Relaxed point defects in Zr3NiSi3 (Cmcm)

Each is one defect in a periodic cell, named by the atoms that it adds and removes. Nearby atoms may have rearranged, and its site needn't be the most stable one. Unless it was free, the lattice is the bulk crystal's, which may come from another functional.

One Zr vacancy (Ni10Si30Zr29), relaxed in r2SCAN:
69
Lattice="0 -9.82 0 -9.288 4.91 0 0 0 -12.6042" pbc="T T T"
Ni -5.576 -4.945 -12.591
Ni -3.712 -0.035 -12.591
Ni 0 -0.043 -12.583
Si 0 -4.287 -11.434
Si -7.443 -4.176 -11.449
Si -3.721 -4.208 -11.434
Si -5.567 0.702 -11.434
Si -1.845 0.734 -11.449
Zr -3.727 -7.003 -11.327
Zr -5.561 -2.093 -11.327
Zr -1.846 -2.093 -11.342
Zr -7.442 2.817 -11.342
Si -1.795 -7.68 -9.499
Zr -5.576 -4.922 -9.453
Si -7.493 -2.77 -9.499
Si -3.712 -2.774 -9.453
Si 0 -2.788 -9.471
Zr -3.712 -0.012 -9.453
Zr 0 -0.029 -9.454
Si -5.576 2.135 -9.453
Zr -1.866 -4.913 -9.448
Zr -7.422 -0.003 -9.448
Zr -3.704 -7 -7.574
Zr 0 -7 -7.57
Zr -5.583 -2.09 -7.574
Zr -1.846 -2.085 -7.583
Zr -7.442 2.825 -7.583
Si -7.413 -4.191 -7.488
Si -3.713 -4.192 -7.473
Si 0 -4.212 -7.481
Si -5.575 0.718 -7.473
Si -1.875 0.719 -7.488
Ni 0 -9.817 -6.332
Ni -5.569 -4.91 -6.293
Ni -1.86 -4.911 -6.297
Ni -7.428 -0.001 -6.297
Ni -3.719 0 -6.293
Si -7.431 -5.62 -5.14
Si -3.712 -5.628 -5.129
Si 0 -5.618 -5.137
Si -5.576 -0.718 -5.129
Si -1.857 -0.71 -5.14
Zr -1.848 -7.738 -5.03
Zr -7.44 -2.828 -5.03
Zr -3.713 -2.826 -5.029
Zr 0 -2.821 -5.039
Zr -5.575 2.084 -5.029
Zr 0 -9.798 -3.15
Si -1.854 -2.13 -3.153
Si -7.434 2.78 -3.153
Si -3.701 -7.046 -3.138
Si 0 -7.026 -3.13
Zr -5.575 -4.895 -3.139
Zr -1.852 -4.894 -3.141
Si -5.587 -2.136 -3.138
Zr -7.436 0.016 -3.141
Zr -3.713 0.015 -3.139
Zr -3.718 -2.821 -1.268
Zr 0 -2.842 -1.272
Zr -5.57 2.089 -1.268
Zr -1.825 -7.724 -1.233
Si -7.439 -5.623 -1.169
Si -3.711 -5.622 -1.157
Zr -7.463 -2.814 -1.233
Si -5.577 -0.712 -1.157
Si -1.849 -0.713 -1.169
Si 0 -5.638 -1.1
Ni -1.876 -4.805 -0.063
Ni -7.412 0.105 -0.063

One Ni vacancy (Ni9Si30Zr30), relaxed in r2SCAN:
69
Lattice="0 -9.82 0 -9.288 4.91 0 0 0 -12.6042" pbc="T T T"
Si -7.519 -4.206 -11.445
Si -3.733 -4.204 -11.444
Si 0 -4.181 -11.448
Si -5.555 0.706 -11.444
Si -1.769 0.704 -11.445
Zr -3.719 -7.002 -11.332
Zr 0 -6.976 -11.31
Zr -5.569 -2.092 -11.332
Zr -1.88 -2.09 -11.33
Zr -7.408 2.82 -11.33
Si -1.875 -7.684 -9.451
Zr -5.575 -4.918 -9.455
Zr -1.858 -4.918 -9.46
Si -7.413 -2.774 -9.451
Si -3.716 -2.771 -9.454
Si 0 -2.752 -9.465
Zr -7.43 -0.008 -9.46
Zr -3.713 -0.008 -9.455
Si -5.572 2.139 -9.454
Zr 0 -0.002 -9.437
Zr -3.717 -6.993 -7.561
Zr 0 -6.992 -7.579
Zr -5.571 -2.083 -7.561
Zr -1.862 -2.087 -7.568
Zr -7.426 2.823 -7.568
Si -7.426 -4.198 -7.467
Si -3.715 -4.202 -7.477
Si 0 -4.194 -7.474
Si -5.573 0.708 -7.477
Si -1.862 0.712 -7.467
Ni -5.57 -4.91 -6.302
Ni -1.857 -4.91 -6.302
Ni -7.43 0 -6.302
Ni -3.718 0 -6.302
Ni 0 0 -6.302
Si -7.426 -5.622 -5.137
Si -3.715 -5.618 -5.127
Si 0 -5.626 -5.13
Si -5.573 -0.708 -5.127
Si -1.862 -0.712 -5.137
Zr -1.862 -7.733 -5.036
Zr -7.426 -2.823 -5.036
Zr -3.717 -2.827 -5.044
Zr 0 -2.828 -5.025
Zr -5.571 2.083 -5.044
Zr 0 -9.818 -3.167
Si -3.716 -7.049 -3.151
Si -5.572 -2.139 -3.151
Si -1.875 -2.136 -3.153
Si -7.413 2.774 -3.153
Si 0 -7.068 -3.14
Zr -5.575 -4.902 -3.149
Zr -1.858 -4.902 -3.144
Zr -7.43 0.008 -3.144
Zr -3.713 0.008 -3.149
Zr -1.88 -7.73 -1.275
Zr -7.408 -2.82 -1.275
Zr -3.719 -2.818 -1.272
Zr 0 -2.844 -1.294
Zr -5.569 2.092 -1.272
Si -7.519 -5.614 -1.159
Si -3.733 -5.616 -1.16
Si 0 -5.639 -1.156
Si -5.555 -0.706 -1.16
Si -1.769 -0.704 -1.159
Ni -5.621 -4.91 0
Ni -1.868 -4.91 0
Ni -7.42 0 0
Ni -3.667 0 0

One Si vacancy (Ni10Si29Zr30), relaxed in r2SCAN:
69
Lattice="0 -9.82 0 -9.288 4.91 0 0 0 -12.6042" pbc="T T T"
Ni -5.572 -4.914 -12.601
Ni -3.716 -0.004 -12.601
Ni 0 -0.017 -12.588
Si -7.424 -4.192 -11.432
Si -3.702 -4.193 -11.43
Si 0 -4.183 -11.427
Si -5.586 0.717 -11.43
Si -1.864 0.718 -11.432
Zr -3.733 -6.99 -11.327
Zr 0 -6.993 -11.332
Zr -5.555 -2.08 -11.327
Zr -1.804 -2.073 -11.328
Zr -7.484 2.837 -11.328
Zr 0 -9.791 -9.453
Si -1.865 -7.671 -9.453
Zr -5.566 -4.915 -9.453
Zr -1.819 -4.934 -9.453
Si -7.423 -2.761 -9.453
Si -3.661 -2.769 -9.453
Zr -7.469 -0.024 -9.453
Zr -3.721 -0.005 -9.453
Si -5.627 2.141 -9.453
Zr -3.733 -6.99 -7.579
Zr 0 -6.993 -7.574
Zr -5.555 -2.08 -7.579
Zr -1.804 -2.073 -7.579
Zr -7.484 2.837 -7.579
Si -7.424 -4.192 -7.474
Si -3.702 -4.193 -7.476
Si 0 -4.183 -7.479
Si -5.586 0.717 -7.476
Si -1.864 0.718 -7.474
Ni -5.572 -4.914 -6.305
Ni -1.861 -4.916 -6.292
Ni -7.427 -0.006 -6.292
Ni -3.716 -0.004 -6.305
Ni 0 -0.017 -6.319
Si -7.429 -5.62 -5.136
Si -3.716 -5.625 -5.137
Si 0 -5.615 -5.148
Si -5.572 -0.715 -5.137
Si -1.858 -0.71 -5.136
Zr -1.855 -7.738 -5.04
Zr -7.433 -2.828 -5.04
Zr -3.707 -2.826 -5.04
Zr 0 -2.827 -5.033
Zr -5.581 2.084 -5.04
Zr 0 -9.811 -3.151
Si -3.715 -7.049 -3.151
Si 0 -7.046 -3.151
Zr -5.573 -4.901 -3.151
Zr -1.856 -4.901 -3.151
Si -5.573 -2.139 -3.151
Si -1.858 -2.141 -3.151
Zr -7.432 0.009 -3.151
Zr -3.715 0.008 -3.151
Si -7.43 2.769 -3.151
Zr -1.855 -7.738 -1.262
Zr -7.433 -2.828 -1.262
Zr -3.707 -2.826 -1.262
Zr 0 -2.827 -1.269
Zr -5.581 2.084 -1.262
Si -7.429 -5.62 -1.166
Si -3.716 -5.625 -1.165
Si 0 -5.615 -1.154
Si -5.572 -0.715 -1.165
Si -1.858 -0.71 -1.166
Ni -1.861 -4.916 -0.01
Ni -7.427 -0.006 -0.01
